Relaxed structures from a DFT study of Br on O's site in Zn2SnO4 (P4122)

They can include metastable forms and reference structures, such as a clean host or a free molecule. Learned potentials proposed many of the starting structures, and made any amorphous part.

A periodic cell (BrO63Sn16Zn32, net moment 1 μB), relaxed in DD-RSH-CAM:
112
Lattice="6.133 6.133 -8.6148 6.133 -6.133 -8.6148 -6.133 6.133 -8.6148" pbc="T T T"
Zn 4.756 6.119 -23.723
O 4.483 5.998 -21.691
O 4.545 3.186 -21.638
Zn 6.135 4.761 -21.516
O 7.74 3.195 -21.433
Zn 3.845 7.656 -20.951
O 2.942 4.531 -19.507
Sn 7.587 3.035 -19.394
O 6.264 4.539 -19.429
O 2.926 1.586 -19.28
O 6.215 1.571 -19.334
O 9.069 1.582 -19.276
O 2.81 7.697 -19.295
Zn 4.599 4.587 -18.315
O 1.576 0.089 -17.278
O 7.715 0.084 -17.28
O 1.593 2.934 -17.328
O 7.729 2.922 -17.339
O 1.586 6.222 -17.273
O 1.598 9.063 -17.327
O 4.548 0.079 -17.189
O 10.699 0.103 -17.157
Zn 0.014 1.408 -17.221
Sn 3.066 1.446 -17.228
Zn 6.12 1.386 -17.244
Sn 9.197 1.446 -17.222
Zn 0.017 7.524 -17.218
Sn 3.078 7.578 -17.23
O 4.534 2.932 -17.138
O 4.561 6.211 -17.137
Zn 1.553 4.588 -16.153
Zn 7.685 4.552 -16.141
O 3.192 1.598 -15.177
O 6.011 1.571 -15.157
O 9.323 1.612 -15.167
O 3.208 7.724 -15.175
Zn 4.715 -0.006 -15.088
O -0.092 1.595 -15.113
Sn -1.449 3.093 -15.109
Sn 4.67 3.07 -15.094
Zn -1.377 6.135 -15.056
Zn 4.708 6.127 -15.055
O -0.081 7.707 -15.125
Sn -1.431 9.196 -15.066
O 3.205 -1.592 -14.982
O 6.043 4.549 -15.027
O -0.075 4.558 -15.009
O 3.204 4.55 -14.979
O -0.076 10.684 -15.015
Zn 7.604 1.545 -14.066
Zn 1.545 1.554 -13.976
Zn 1.555 7.684 -14.002
O -1.655 3.212 -13.08
O 4.547 -2.931 -13.023
Sn 9.171 -1.512 -12.953
O 4.558 -0.091 -12.976
O 4.55 3.216 -13.037
O -1.566 6.03 -12.959
O 4.572 6.062 -12.98
Sn 3.08 -1.468 -12.944
Zn 6.132 -1.386 -12.922
O 1.613 -0.103 -12.854
O 7.744 -0.064 -12.884
Zn 0.016 4.726 -12.906
Sn 3.091 4.718 -12.944
Zn 6.133 4.738 -12.932
O 1.59 6.051 -12.867
O 7.703 -2.944 -12.816
O 1.648 3.229 -12.774
O 7.753 3.161 -12.817
Zn 4.597 1.554 -11.872
Zn -1.552 7.673 -11.842
O 2.978 -1.631 -10.874
Br -0.254 1.466 -10.913
O -3.198 4.522 -10.881
O 3.027 4.612 -10.864
Sn 7.592 -3.062 -10.757
O 6.235 -1.572 -10.827
Zn 7.497 0.004 -10.759
Sn 7.544 3.083 -10.753
O 0.151 4.569 -10.796
O 6.225 4.58 -10.828
Zn 1.404 6.179 -10.784
O 6.228 -4.546 -10.709
Zn 1.638 -0.139 -10.708
O 6.182 1.594 -10.705
Sn 1.617 3.194 -10.718
O 2.933 1.597 -10.645
Zn 4.623 -1.556 -9.686
Zn -1.539 4.571 -9.698
Zn 4.646 4.61 -9.652
O 1.613 0.082 -8.653
O 1.595 2.909 -8.705
O 4.574 0.081 -8.562
Sn 3.105 1.446 -8.584
O 4.543 -3.204 -8.523
O -1.584 2.92 -8.493
O 4.549 2.937 -8.505
Zn 0.067 1.341 -8.388
Zn -4.578 4.585 -7.538
Zn 1.538 4.597 -7.521
O 3.215 1.58 -6.549
Sn -1.459 3.071 -6.452
O 3.201 -1.565 -6.377
O -0.088 1.578 -6.442
O 3.184 4.489 -6.381
O -0.094 4.555 -6.404
Zn 1.569 1.543 -5.356
Sn 3.055 -1.433 -4.321
O 1.572 -0.092 -4.252
Zn -1.532 1.555 -3.223
Zn 1.409 0.012 -2.15
